Relaxed structures from a DFT study of these cases:
- dicarbonyl(methylcyclopentadienyl)(nitrosyl)molybdenum adsorbed on a full inhibitor layer of acetic acid (bound by AcOH + NH2* → C2H3O2* + NH3; 4.3 per nm²) on amorphous Si3N4 with 4.3 NH2 and 4.3 NH per nm²
- the reaction [C2H3O2]* + Mo(MeCp)(CO)2(NO) → [C2H3O2]Mo(MeCp)(CO)(NO)* + CO (Mo(MeCp)(CO)2(NO) = dicarbonyl(methylcyclopentadienyl)(nitrosyl)molybdenum) at a full inhibitor layer of acetic acid (bound by AcOH + NH2* → C2H3O2* + NH3; 4.3 per nm²) on amorphous Si3N4 with 4.3 NH2 and 4.3 NH per nm²
- the reaction Mo(MeCp)(CO)2(NO) → Mo(MeCp)(CO)(NO)* + CO (Mo(MeCp)(CO)2(NO) = dicarbonyl(methylcyclopentadienyl)(nitrosyl)molybdenum) at a full inhibitor layer of acetic acid (bound by AcOH + NH2* → C2H3O2* + NH3; 4.3 per nm²) on amorphous Si3N4 with 4.3 NH2 and 4.3 NH per nm²
- the reaction N-H* + Mo(MeCp)(CO)2(NO) → N-Mo(CO)2(NO)* + MeCpH (Mo(MeCp)(CO)2(NO) = dicarbonyl(methylcyclopentadienyl)(nitrosyl)molybdenum) at a full inhibitor layer of acetic acid (bound by AcOH + NH2* → C2H3O2* + NH3; 4.3 per nm²) on amorphous Si3N4 with 4.3 NH2 and 4.3 NH per nm²
- dicarbonyl(methylcyclopentadienyl)(nitrosyl)molybdenum adsorbed on a full inhibitor layer of acetic acid (bound by AcOH + NH2* → C2H3O2* + NH3; 4.3 per nm²), less one molecule per cell, on amorphous Si3N4 with 4.3 NH2 and 4.3 NH per nm²
- the reaction [C2H3O2]* + Mo(MeCp)(CO)2(NO) → [C2H3O2]Mo(MeCp)(CO)(NO)* + CO (Mo(MeCp)(CO)2(NO) = dicarbonyl(methylcyclopentadienyl)(nitrosyl)molybdenum) at a full inhibitor layer of acetic acid (bound by AcOH + NH2* → C2H3O2* + NH3; 4.3 per nm²), less one molecule per cell, on amorphous Si3N4 with 4.3 NH2 and 4.3 NH per nm²
- the reaction Mo(MeCp)(CO)2(NO) → Mo(MeCp)(CO)(NO)* + CO (Mo(MeCp)(CO)2(NO) = dicarbonyl(methylcyclopentadienyl)(nitrosyl)molybdenum) at a full inhibitor layer of acetic acid (bound by AcOH + NH2* → C2H3O2* + NH3; 4.3 per nm²), less one molecule per cell, on amorphous Si3N4 with 4.3 NH2 and 4.3 NH per nm²
- the reaction N-H* + Mo(MeCp)(CO)2(NO) → N-Mo(CO)2(NO)* + MeCpH (Mo(MeCp)(CO)2(NO) = dicarbonyl(methylcyclopentadienyl)(nitrosyl)molybdenum) at a full inhibitor layer of acetic acid (bound by AcOH + NH2* → C2H3O2* + NH3; 4.3 per nm²), less one molecule per cell, on amorphous Si3N4 with 4.3 NH2 and 4.3 NH per nm²

They can include metastable forms and reference structures, such as a clean host or a free molecule. Learned potentials proposed many of the starting structures, and made any amorphous part.

A slab (C18H40MoN42O13Si31), relaxed in r2SCAN+rVV10 with the first 39 atoms held:
145
Lattice="10.7284 0 0 0.5929 10.8538 0 0 0 30" pbc="T T F"
H 2.188 4.547 6
H 5.754 2.33 6.18
H 10.494 4.261 6.169
H 3.997 7.335 6.398
H 6.981 8.052 6.417
H 3.483 2.948 6.589
H 6.258 10.457 6.727
H 5.228 4.859 6.786
Si 1.007 4.577 6.898
H 1.956 8.568 7.009
H 10.335 1.802 7.178
N 3.734 6.919 7.282
Si 5.192 1.868 7.478
N 3.711 2.662 7.536
N 8.811 6.255 7.483
H 2.967 10.382 7.474
N 5.474 0.144 7.553
H 8.732 0.884 7.606
H 11.187 8.916 7.608
N 0.959 6.191 7.706
Si 7.428 7.49 7.714
N 8.138 0.096 7.828
Si 4.791 5.75 7.882
Si 2.231 7.385 7.867
N 10.335 8.554 8.019
N 1.193 3.546 8.275
Si 10.277 6.88 8.401
N 3.258 10.443 8.433
Si 10.619 2.415 8.501
N 6.178 6.616 8.522
Si 6.697 0.455 8.707
N 6.376 2.136 8.839
Si 2.889 3.427 8.774
Si 9.291 9.658 8.783
Si 8.696 4.95 8.914
N 7.897 8.588 8.904
N 9.094 3.269 8.985
N 3.942 4.813 9.137
N 2.371 7.853 9.543
Si 2.26 0.792 9.617
N 0.537 1.144 9.575
Si 3.482 9.26 9.634
Si 7.49 3.039 9.839
N 9.798 5.96 9.792
N 7.271 4.746 9.883
N 3.082 2.261 9.985
N 4.976 8.628 10.009
Si 6.629 8.921 10.028
Si 6.418 6.203 10.214
N 7.106 10.529 10.341
N 9.645 10.511 10.312
Si 3.935 5.087 10.831
N 3.413 10.556 10.81
Si 10.517 0.26 10.902
Si 1.971 7.065 11.102
N 7.034 7.597 11.089
N 5.011 6.289 11.241
N 2.3 5.333 11.269
N 7.769 2.505 11.479
Si 10.031 5.746 11.457
Si 8.425 10.292 11.507
Si 3.668 2.455 11.597
N 4.667 3.793 11.632
Si 4.711 7.944 11.637
N 0.96 9.685 11.624
N 0.388 7.045 11.747
N 10.508 4.104 11.828
N 4.746 1.259 12.147
N 3.037 7.996 12.14
N 10.463 1.357 12.286
Si 9.418 2.758 12.271
Si 1.443 4.233 12.328
Si 4.375 10.712 12.261
Si 10.654 8.556 12.432
N 8.979 8.831 12.357
Si 6.435 1.71 12.5
N 2.217 2.697 12.539
N 8.724 6.014 12.527
Si 7.938 7.495 12.508
H 4.893 4.101 12.576
N 5.236 9.281 12.615
Si 2.145 9.364 12.846
N 7.296 0.296 12.854
Si 1.279 1.397 13.196
H 8.547 5.372 13.293
N 2.931 10.847 13.307
H 5.864 9.276 13.404
H 7.737 0.198 13.761
O 9.055 3.171 13.843
O 6.259 2.669 13.867
O 1.341 4.944 13.863
O 7.013 7.643 13.889
N 0.876 8.788 13.882
O 3.564 5.112 14.126
C 2.44 5.267 14.56
H 0.995 8.09 14.601
O 0.833 1.789 14.73
C 6.64 6.749 14.836
O 7.128 5.65 14.925
O 5.28 0.993 15.014
C 5.639 2.147 14.963
C 8.98 2.576 15.048
H 4.693 7.519 15.11
O 8.644 1.426 15.208
H 9.337 9.765 15.52
H 4.865 3.976 15.67
H 9.888 7.124 15.658
C 5.576 7.311 15.719
C 1.637 1.872 15.837
C 2.155 5.888 15.889
H 2.441 6.941 15.853
H 10.363 3.864 15.986
H 3.081 10.816 15.972
C 5.465 3.148 16.051
C 9.337 3.525 16.145
H 8.687 4.399 16.08
H 5.913 8.259 16.143
O 2.113 2.924 16.17
H 1.111 5.798 16.175
H 6.433 3.567 16.327
C 9.005 9.083 16.289
C 9.313 7.694 16.375
H 5.323 6.607 16.506
H 0.841 0.045 16.575
C 1.792 0.577 16.551
H 2.781 5.413 16.643
H 4.975 2.683 16.902
H 9.249 3.038 17.114
H 6.598 10.82 17.159
H 7.589 0.705 17.288
C 8.183 9.424 17.404
C 8.7 7.171 17.543
H 2.185 0.733 17.552
O 2.547 8.506 17.68
C 7.56 10.753 17.674
H 8.72 6.144 17.874
N 1.392 8.577 17.896
C 8.009 8.248 18.18
Mo 10.342 8.71 18.225
H 6.798 0.046 18.741
C 10.567 10.54 18.935
H 7.429 8.18 19.089
O 10.067 0.782 19.276
C 10.57 7.941 20.034
O 10.675 7.457 21.07

A slab (C18H40MoN42O13Si31), relaxed in r2SCAN+rVV10 with the first 39 atoms held:
145
Lattice="10.7284 0 0 0.5929 10.8538 0 0 0 30" pbc="T T F"
H 2.188 4.547 6
H 5.754 2.33 6.18
H 10.494 4.261 6.169
H 3.997 7.335 6.398
H 6.981 8.052 6.417
H 3.483 2.948 6.589
H 6.258 10.457 6.727
H 5.228 4.859 6.786
Si 1.007 4.577 6.898
H 1.956 8.568 7.009
H 10.335 1.802 7.178
N 3.734 6.919 7.282
Si 5.192 1.868 7.478
N 3.711 2.662 7.536
N 8.811 6.255 7.483
H 2.967 10.382 7.474
N 5.474 0.144 7.553
H 8.732 0.884 7.606
H 11.187 8.916 7.608
N 0.959 6.191 7.706
Si 7.428 7.49 7.714
N 8.138 0.096 7.828
Si 4.791 5.75 7.882
Si 2.231 7.385 7.867
N 10.335 8.554 8.019
N 1.193 3.546 8.275
Si 10.277 6.88 8.401
N 3.258 10.443 8.433
Si 10.619 2.415 8.501
N 6.178 6.616 8.522
Si 6.697 0.455 8.707
N 6.376 2.136 8.839
Si 2.889 3.427 8.774
Si 9.291 9.658 8.783
Si 8.696 4.95 8.914
N 7.897 8.588 8.904
N 9.094 3.269 8.985
N 3.942 4.813 9.137
N 2.371 7.853 9.543
Si 2.261 0.794 9.618
N 0.537 1.146 9.578
Si 3.485 9.259 9.633
Si 7.493 3.037 9.838
N 9.796 5.962 9.789
N 7.269 4.743 9.879
N 3.078 2.266 9.993
N 4.978 8.625 10.011
Si 6.633 8.918 10.031
Si 6.42 6.199 10.211
N 7.104 10.528 10.344
N 9.642 10.511 10.316
Si 3.932 5.091 10.831
N 3.423 10.557 10.805
Si 10.517 0.261 10.905
Si 1.968 7.066 11.102
N 7.048 7.586 11.078
N 5.013 6.288 11.241
N 2.3 5.334 11.277
Si 10.032 5.744 11.449
N 7.774 2.503 11.477
Si 8.421 10.296 11.513
Si 3.665 2.457 11.608
N 4.657 3.799 11.641
Si 4.706 7.941 11.636
N 0.967 9.681 11.611
N 0.384 7.048 11.744
N 10.51 4.097 11.801
N 3.037 7.994 12.138
N 4.749 1.265 12.161
N 10.466 1.354 12.299
Si 9.42 2.763 12.275
Si 1.433 4.23 12.325
Si 4.385 10.71 12.253
Si 10.652 8.562 12.43
N 8.975 8.833 12.365
Si 6.443 1.719 12.504
N 8.715 5.995 12.512
Si 7.944 7.484 12.496
N 2.216 2.7 12.56
H 4.906 4.105 12.579
N 5.255 9.281 12.599
Si 2.149 9.364 12.839
N 7.301 0.303 12.862
Si 1.284 1.385 13.205
N 2.943 10.841 13.298
H 8.668 5.43 13.354
H 5.806 9.243 13.442
H 7.744 0.215 13.769
O 6.276 2.712 13.847
O 9.084 3.194 13.844
O 1.264 4.953 13.849
O 6.982 7.598 13.864
N 0.875 8.807 13.869
O 3.455 5.229 14.212
C 2.303 5.375 14.572
H 0.944 8.164 14.642
O 0.872 1.743 14.763
C 6.818 6.779 14.926
C 5.701 2.21 14.978
O 5.372 1.051 15.073
C 9.021 2.593 15.054
O 8.61 1.469 15.209
O 7.557 5.852 15.157
H 4.758 6.702 15.225
H 8.582 8.915 15.394
H 4.731 3.934 15.693
C 5.622 7.147 15.732
C 1.742 1.871 15.816
H 5.483 8.226 15.774
H 10.439 3.939 15.866
C 1.912 6.042 15.857
H 0.845 6.256 15.901
C 5.517 3.251 16.027
H 2.494 6.955 15.99
H 3.232 0.412 16.056
C 9.484 3.497 16.146
H 6.426 3.841 16.142
H 2.186 10.599 16.145
H 10.495 10.611 16.133
O 2.055 2.963 16.209
H 8.765 4.31 16.258
C 9.184 8.828 16.286
C 2.217 0.591 16.423
H 2.167 5.361 16.67
H 5.692 6.725 16.732
C 10.217 9.718 16.671
H 5.228 2.784 16.964
H 9.566 2.944 17.078
H 8.449 6.942 17.26
C 9.116 7.791 17.272
H 2.278 0.709 17.504
C 10.785 9.238 17.886
O 5.421 9.627 17.945
C 6.564 9.705 18.081
C 10.106 8.039 18.256
Mo 8.518 9.87 18.287
N 7.735 0.814 18.413
H 0.873 9.686 18.433
O 7.628 1.98 18.46
H 0.474 6.438 19.134
C 10.434 7.162 19.418
H 9.561 6.602 19.754
C 8.297 9.63 20.236
H 10.816 7.738 20.26
O 8.226 9.462 21.372

A slab (C18H40MoN42O13Si31), relaxed in r2SCAN+rVV10 with the first 39 atoms held:
145
Lattice="10.7284 0 0 0.5929 10.8538 0 0 0 30" pbc="T T F"
H 2.188 4.547 6
H 5.754 2.33 6.18
H 10.494 4.261 6.169
H 3.997 7.335 6.398
H 6.981 8.052 6.417
H 3.483 2.948 6.589
H 6.258 10.457 6.727
H 5.228 4.859 6.786
Si 1.007 4.577 6.898
H 1.956 8.568 7.009
H 10.335 1.802 7.178
N 3.734 6.919 7.282
Si 5.192 1.868 7.478
N 3.711 2.662 7.536
N 8.811 6.255 7.483
H 2.967 10.382 7.474
N 5.474 0.144 7.553
H 8.732 0.884 7.606
H 11.187 8.916 7.608
N 0.959 6.191 7.706
Si 7.428 7.49 7.714
N 8.138 0.096 7.828
Si 4.791 5.75 7.882
Si 2.231 7.385 7.867
N 10.335 8.554 8.019
N 1.193 3.546 8.275
Si 10.277 6.88 8.401
N 3.258 10.443 8.433
Si 10.619 2.415 8.501
N 6.178 6.616 8.522
Si 6.697 0.455 8.707
N 6.376 2.136 8.839
Si 2.889 3.427 8.774
Si 9.291 9.658 8.783
Si 8.696 4.95 8.914
N 7.897 8.588 8.904
N 9.094 3.269 8.985
N 3.942 4.813 9.137
N 2.371 7.853 9.543
Si 2.264 0.797 9.616
N 0.541 1.144 9.572
Si 3.48 9.262 9.636
Si 7.49 3.036 9.837
N 9.798 5.96 9.791
N 7.272 4.744 9.887
N 3.088 2.264 9.99
N 4.976 8.636 10.016
Si 6.633 8.92 10.031
Si 6.417 6.201 10.211
N 7.109 10.529 10.336
N 9.649 10.513 10.312
Si 3.931 5.09 10.832
N 3.415 10.561 10.809
Si 10.523 0.262 10.901
Si 1.964 7.068 11.104
N 7.045 7.587 11.076
N 5.008 6.293 11.237
N 2.295 5.336 11.271
N 7.769 2.49 11.472
Si 10.027 5.747 11.458
Si 8.429 10.307 11.504
Si 3.671 2.455 11.609
N 4.661 3.8 11.642
Si 4.697 7.945 11.634
N 0.959 9.685 11.627
N 11.108 7.05 11.746
N 10.506 4.104 11.822
N 3.03 7.997 12.143
N 4.749 1.262 12.171
N 10.474 1.359 12.281
Si 9.42 2.748 12.268
Si 1.438 4.23 12.323
Si 4.377 10.712 12.26
Si 10.644 8.561 12.434
N 8.964 8.84 12.365
Si 6.448 1.72 12.517
N 2.211 2.696 12.539
N 8.732 6.026 12.542
Si 7.927 7.498 12.503
H 4.897 4.108 12.584
N 5.261 9.284 12.597
N 7.375 0.351 12.858
Si 2.14 9.363 12.855
Si 1.289 1.39 13.196
H 8.503 5.349 13.261
N 2.937 10.84 13.312
H 5.697 9.209 13.504
O 9.051 3.199 13.824
H 7.993 10.785 13.774
O 6.255 2.694 13.87
O 1.346 4.9 13.881
O 6.989 7.646 13.882
N 0.867 8.784 13.88
O 3.56 5.228 14.122
C 2.439 5.251 14.582
H 0.995 8.091 14.603
O 0.76 1.68 14.746
C 6.611 6.755 14.825
O 7.04 5.629 14.873
C 5.762 2.114 15.001
O 5.54 0.927 15.069
C 8.973 2.705 15.072
H 4.688 7.54 15.218
O 8.615 1.586 15.336
H 9.629 7.273 15.316
H 9.357 9.962 15.479
O 2.607 2.505 15.727
H 4.943 3.919 15.741
C 1.549 1.935 15.816
C 5.616 7.352 15.765
H 10.371 4.085 15.873
H 8.696 4.61 15.934
C 2.122 5.653 15.989
C 5.562 3.097 16.102
C 9.352 3.749 16.076
H 1.126 6.086 16.079
C 9.215 7.826 16.148
H 5.98 8.312 16.136
C 9.047 9.242 16.224
H 6.526 3.525 16.38
H 2.873 6.346 16.36
H 2.157 4.747 16.6
H 5.418 6.669 16.587
O 2.53 8.919 16.642
H 5.093 2.605 16.947
H 10.632 1.202 16.995
C 0.963 1.43 17.096
H 9.268 3.361 17.088
N 1.488 8.784 17.175
H 1.493 0.508 17.344
C 8.714 7.258 17.346
H 6.356 0.212 17.528
H 7.994 0.833 17.523
C 8.43 9.553 17.467
H 8.682 6.207 17.589
C 7.363 0.039 17.919
H 1.147 2.138 17.901
Mo 10.577 8.576 17.92
C 8.237 8.321 18.166
H 7.328 0.102 19.007
H 7.772 8.219 19.135
C 0.511 7.185 19.161
C 10.908 9.981 19.274
O 0.869 6.333 19.846
O 11.054 10.841 20.024

A slab (C10H33N41O10Si31), relaxed in r2SCAN+rVV10 with the first 39 atoms held:
125
Lattice="10.7284 0 0 0.5929 10.8538 0 0 0 25" pbc="T T F"
H 2.188 4.547 6
H 5.754 2.33 6.18
H 10.494 4.261 6.169
H 3.997 7.335 6.398
H 6.981 8.052 6.418
H 3.483 2.948 6.589
H 6.258 10.457 6.727
H 5.228 4.859 6.786
Si 1.007 4.577 6.898
H 1.956 8.568 7.009
H 10.335 1.802 7.179
N 3.734 6.919 7.282
Si 5.192 1.868 7.478
N 3.711 2.662 7.536
N 8.811 6.255 7.483
H 2.967 10.382 7.474
N 5.474 0.144 7.553
H 8.732 0.884 7.606
H 11.187 8.916 7.608
N 0.959 6.191 7.706
Si 7.428 7.49 7.714
N 8.138 0.096 7.828
Si 4.791 5.75 7.882
Si 2.231 7.385 7.867
N 10.335 8.554 8.019
N 1.193 3.546 8.275
Si 10.277 6.88 8.401
N 3.258 10.443 8.433
Si 10.619 2.415 8.501
N 6.178 6.616 8.522
Si 6.697 0.455 8.707
N 6.376 2.136 8.839
Si 2.889 3.427 8.774
Si 9.291 9.658 8.783
Si 8.696 4.95 8.914
N 7.897 8.588 8.904
N 9.094 3.269 8.985
N 3.942 4.813 9.137
N 2.371 7.853 9.543
Si 2.266 0.796 9.617
N 0.545 1.146 9.568
Si 3.479 9.262 9.64
Si 7.488 3.037 9.841
N 9.789 5.968 9.79
N 7.271 4.748 9.888
N 3.082 2.269 9.993
N 4.978 8.628 9.998
Si 6.628 8.93 10.021
Si 6.417 6.205 10.217
N 7.113 10.533 10.34
N 9.658 10.524 10.296
Si 3.939 5.082 10.828
N 3.42 10.563 10.811
Si 10.531 0.258 10.895
Si 1.987 7.07 11.109
N 6.995 7.617 11.116
N 5.011 6.282 11.248
N 2.323 5.333 11.31
N 7.76 2.491 11.478
Si 10.037 5.747 11.452
Si 8.447 10.293 11.489
Si 3.669 2.446 11.608
N 4.671 3.783 11.622
Si 4.742 7.954 11.635
N 0.977 9.684 11.617
N 0.401 7.04 11.736
N 10.506 4.095 11.789
N 3.058 8.006 12.137
N 4.744 1.249 12.16
N 10.465 1.36 12.271
Si 9.418 2.757 12.257
Si 1.425 4.231 12.34
N 9.006 8.824 12.295
Si 4.359 10.708 12.28
Si 10.673 8.552 12.424
Si 6.441 1.682 12.507
H 5.054 4.058 12.52
N 8.72 6.015 12.515
Si 7.961 7.51 12.502
N 2.219 2.704 12.559
N 5.211 9.277 12.66
N 7.305 0.266 12.851
Si 2.142 9.359 12.865
Si 1.272 1.397 13.201
H 6.035 9.392 13.232
H 8.564 5.376 13.286
N 2.918 10.851 13.317
H 7.751 0.167 13.757
O 9.058 3.204 13.817
O 1.229 4.938 13.844
H 3.942 5.721 13.812
O 6.269 2.635 13.88
O 7.129 7.77 13.923
N 0.874 8.767 13.875
H 3.623 4.087 14.448
C 3.505 5.153 14.64
H 0.975 8.05 14.586
O 0.746 1.719 14.727
C 2.057 5.51 14.741
O 6.867 5.756 14.872
C 6.644 6.944 14.87
O 5.414 0.875 15.008
C 5.77 2.027 15.007
C 8.941 2.645 15.041
O 8.601 1.503 15.224
H 4.867 7.963 15.372
H 4.015 5.425 15.558
O 1.606 6.272 15.562
C 1.503 1.749 15.862
H 10.219 4.096 15.934
C 5.804 7.681 15.861
O 2.454 2.476 15.976
H 6.03 3.938 15.963
C 9.243 3.641 16.112
H 8.505 4.445 16.056
C 5.74 2.92 16.202
H 6.289 8.611 16.157
H 1.764 10.641 16.527
H 4.738 2.88 16.628
H 5.59 7.054 16.722
C 0.98 0.802 16.888
H 6.43 2.498 16.936
H 10.625 0.898 16.966
H 9.205 3.168 17.089
H 1.472 0.957 17.843

A slab (C10H33N41O10Si31), relaxed in r2SCAN+rVV10 with the first 39 atoms held:
125
Lattice="10.7284 0 0 0.5929 10.8538 0 0 0 25" pbc="T T F"
H 2.188 4.547 6
H 5.754 2.33 6.18
H 10.494 4.261 6.169
H 3.997 7.335 6.398
H 6.981 8.052 6.418
H 3.483 2.948 6.589
H 6.258 10.457 6.727
H 5.228 4.859 6.786
Si 1.007 4.577 6.898
H 1.956 8.568 7.009
H 10.335 1.802 7.179
N 3.734 6.919 7.282
Si 5.192 1.868 7.478
N 3.711 2.662 7.536
N 8.811 6.255 7.483
H 2.967 10.382 7.474
N 5.474 0.144 7.553
H 8.732 0.884 7.606
H 11.187 8.916 7.608
N 0.959 6.191 7.706
Si 7.428 7.49 7.714
N 8.138 0.096 7.828
Si 4.791 5.75 7.882
Si 2.231 7.385 7.867
N 10.335 8.554 8.019
N 1.193 3.546 8.275
Si 10.277 6.88 8.401
N 3.258 10.443 8.433
Si 10.619 2.415 8.501
N 6.178 6.616 8.522
Si 6.697 0.455 8.707
N 6.376 2.136 8.839
Si 2.889 3.427 8.774
Si 9.291 9.658 8.783
Si 8.696 4.95 8.914
N 7.897 8.588 8.904
N 9.094 3.269 8.985
N 3.942 4.813 9.137
N 2.371 7.853 9.543
Si 2.261 0.794 9.617
N 0.537 1.144 9.575
Si 3.484 9.259 9.635
Si 7.493 3.037 9.839
N 9.796 5.962 9.79
N 7.269 4.744 9.879
N 3.081 2.264 9.989
N 4.978 8.627 10.014
Si 6.633 8.919 10.032
Si 6.418 6.2 10.214
N 7.104 10.529 10.343
N 9.642 10.512 10.315
Si 3.932 5.091 10.83
N 3.42 10.559 10.808
Si 10.516 0.263 10.903
Si 1.969 7.067 11.103
N 7.041 7.59 11.086
N 5.01 6.289 11.239
N 2.299 5.335 11.273
N 7.776 2.505 11.48
Si 10.031 5.747 11.452
Si 8.42 10.298 11.513
Si 3.668 2.456 11.601
N 4.66 3.798 11.634
Si 4.709 7.941 11.639
N 0.964 9.687 11.621
N 0.386 7.048 11.747
N 10.51 4.104 11.822
N 3.036 7.997 12.138
N 4.749 1.264 12.156
N 10.467 1.359 12.289
Si 9.421 2.763 12.28
Si 1.441 4.232 12.326
Si 4.382 10.711 12.256
Si 10.652 8.562 12.432
N 8.977 8.834 12.358
Si 6.442 1.717 12.499
N 2.22 2.7 12.55
N 8.708 5.994 12.511
Si 7.944 7.49 12.502
H 4.906 4.104 12.572
N 5.248 9.282 12.606
Si 2.147 9.363 12.845
N 7.288 0.297 12.864
Si 1.285 1.392 13.196
N 2.939 10.843 13.304
H 8.727 5.469 13.38
H 5.819 9.249 13.436
H 7.769 0.236 13.757
O 6.282 2.722 13.834
O 9.085 3.168 13.861
O 1.307 4.946 13.859
O 6.973 7.586 13.866
N 0.875 8.791 13.877
O 3.507 5.236 14.179
C 2.361 5.355 14.567
H 0.971 8.093 14.599
O 0.856 1.769 14.741
C 5.669 2.268 14.967
C 9.002 2.525 15.05
C 7.006 6.91 15.033
O 5.272 1.134 15.082
O 8.631 1.383 15.167
O 7.907 6.165 15.336
H 4.927 6.786 15.332
H 4.804 4.063 15.643
C 1.671 1.822 15.837
C 1.997 5.981 15.879
C 5.796 7.193 15.86
H 2.678 0.001 16.016
C 5.544 3.34 15.996
H 10.41 3.778 16.012
H 0.927 6.158 15.965
H 2.556 6.908 16.007
H 5.655 8.27 15.962
H 6.488 3.873 16.108
O 2.151 2.864 16.195
C 9.396 3.413 16.183
H 8.748 4.288 16.209
H 1.554 10.743 16.414
C 1.851 0.508 16.521
H 2.303 5.292 16.668
H 5.887 6.724 16.836
H 5.213 2.911 16.936
H 9.341 2.862 17.118
H 2.116 0.664 17.563

A slab (C18H40MoN42O13Si31), relaxed in r2SCAN+rVV10 with the first 39 atoms held:
145
Lattice="10.7284 0 0 0.5929 10.8538 0 0 0 30" pbc="T T F"
H 2.188 4.547 6
H 5.754 2.33 6.18
H 10.494 4.261 6.169
H 3.997 7.335 6.398
H 6.981 8.052 6.417
H 3.483 2.948 6.589
H 6.258 10.457 6.727
H 5.228 4.859 6.786
Si 1.007 4.577 6.898
H 1.956 8.568 7.009
H 10.335 1.802 7.178
N 3.734 6.919 7.282
Si 5.192 1.868 7.478
N 3.711 2.662 7.536
N 8.811 6.255 7.483
H 2.967 10.382 7.474
N 5.474 0.144 7.553
H 8.732 0.884 7.606
H 11.187 8.916 7.608
N 0.959 6.191 7.706
Si 7.428 7.49 7.714
N 8.138 0.096 7.828
Si 4.791 5.75 7.882
Si 2.231 7.385 7.867
N 10.335 8.554 8.019
N 1.193 3.546 8.275
Si 10.277 6.88 8.401
N 3.258 10.443 8.433
Si 10.619 2.415 8.501
N 6.178 6.616 8.522
Si 6.697 0.455 8.707
N 6.376 2.136 8.839
Si 2.889 3.427 8.774
Si 9.291 9.658 8.783
Si 8.696 4.95 8.914
N 7.897 8.588 8.904
N 9.094 3.269 8.985
N 3.942 4.813 9.137
N 2.371 7.853 9.543
Si 2.249 0.792 9.618
N 0.528 1.137 9.58
Si 3.482 9.262 9.637
Si 7.497 3.034 9.839
N 9.798 5.959 9.792
N 7.271 4.742 9.883
N 3.083 2.253 9.983
N 4.973 8.637 10.021
Si 6.632 8.921 10.027
Si 6.419 6.199 10.212
N 7.105 10.531 10.335
N 9.649 10.49 10.329
Si 3.937 5.088 10.826
N 3.387 10.556 10.822
Si 10.508 0.268 10.928
Si 1.968 7.059 11.093
N 7.04 7.592 11.075
N 5.009 6.29 11.236
N 2.299 5.333 11.254
N 7.79 2.475 11.462
Si 10.022 5.744 11.459
Si 8.415 10.297 11.522
Si 3.673 2.455 11.593
N 4.684 3.781 11.586
Si 4.712 7.941 11.644
N 0.384 7.044 11.744
N 0.918 9.703 11.724
N 10.517 4.117 11.851
N 3.028 7.99 12.139
N 4.729 1.268 12.216
N 10.484 1.376 12.295
Si 9.422 2.766 12.307
Si 1.452 4.243 12.328
Si 4.357 10.714 12.27
N 8.953 8.825 12.39
Si 6.453 1.726 12.501
N 2.226 2.705 12.532
H 4.969 4.078 12.516
N 8.704 5.995 12.519
Si 7.911 7.476 12.513
Si 10.622 8.53 12.457
N 5.227 9.29 12.615
N 7.301 0.319 12.86
Si 2.146 9.341 12.869
Si 1.282 1.417 13.211
N 2.905 10.834 13.335
H 8.7 5.454 13.38
H 5.792 9.242 13.45
O 6.317 2.849 13.742
O 6.842 7.533 13.782
H 8.02 10.814 13.802
O 9.08 3.185 13.874
O 1.44 4.934 13.884
N 0.937 8.562 13.936
O 3.673 5.126 13.966
H 1.207 7.602 14.136
C 2.593 5.196 14.524
O 0.868 1.896 14.745
H 3.485 2.593 14.827
O 8.851 1.225 14.97
C 8.923 2.423 15.006
C 5.973 2.453 14.996
C 6.841 6.92 14.985
H 4.755 7.16 15.225
O 5.82 1.288 15.268
O 7.693 6.133 15.304
H 3.315 0.963 15.396
O 7.897 9.597 15.442
H 4.938 4.188 15.577
N 9.032 9.244 15.585
C 3.106 1.997 15.658
C 1.654 2.255 15.797
C 5.664 7.325 15.807
C 5.797 3.609 15.919
H 6.647 4.28 15.859
C 2.419 5.586 15.947
H 2.038 6.614 15.987
H 5.742 8.389 16.038
H 8.613 4.259 16.088
Mo 10.707 8.835 16.052
H 2.483 10.548 16.058
C 8.9 3.23 16.249
C 10.315 6.968 16.349
H 1.671 4.97 16.438
H 3.373 5.542 16.464
H 3.611 2.26 16.579
H 9.924 3.239 16.628
H 5.637 6.75 16.729
O 1.163 2.762 16.77
O 10.144 5.905 16.796
C 1.787 10.167 16.786
H 10.347 0.883 16.903
H 5.652 3.26 16.938
H 8.272 2.732 16.986
C 0.603 10.791 17.231
H 2.735 8.219 17.36
C 1.898 8.898 17.43
O 6.01 10.297 17.831
C 5.976 0.399 18.039
C 10.682 9.89 18.122
C 0.754 8.724 18.269
H 9.744 10.069 18.627
H 0.973 6.68 18.893
C 0.533 7.614 19.241
H 10.199 7.439 19.407
H 0.99 7.867 20.201
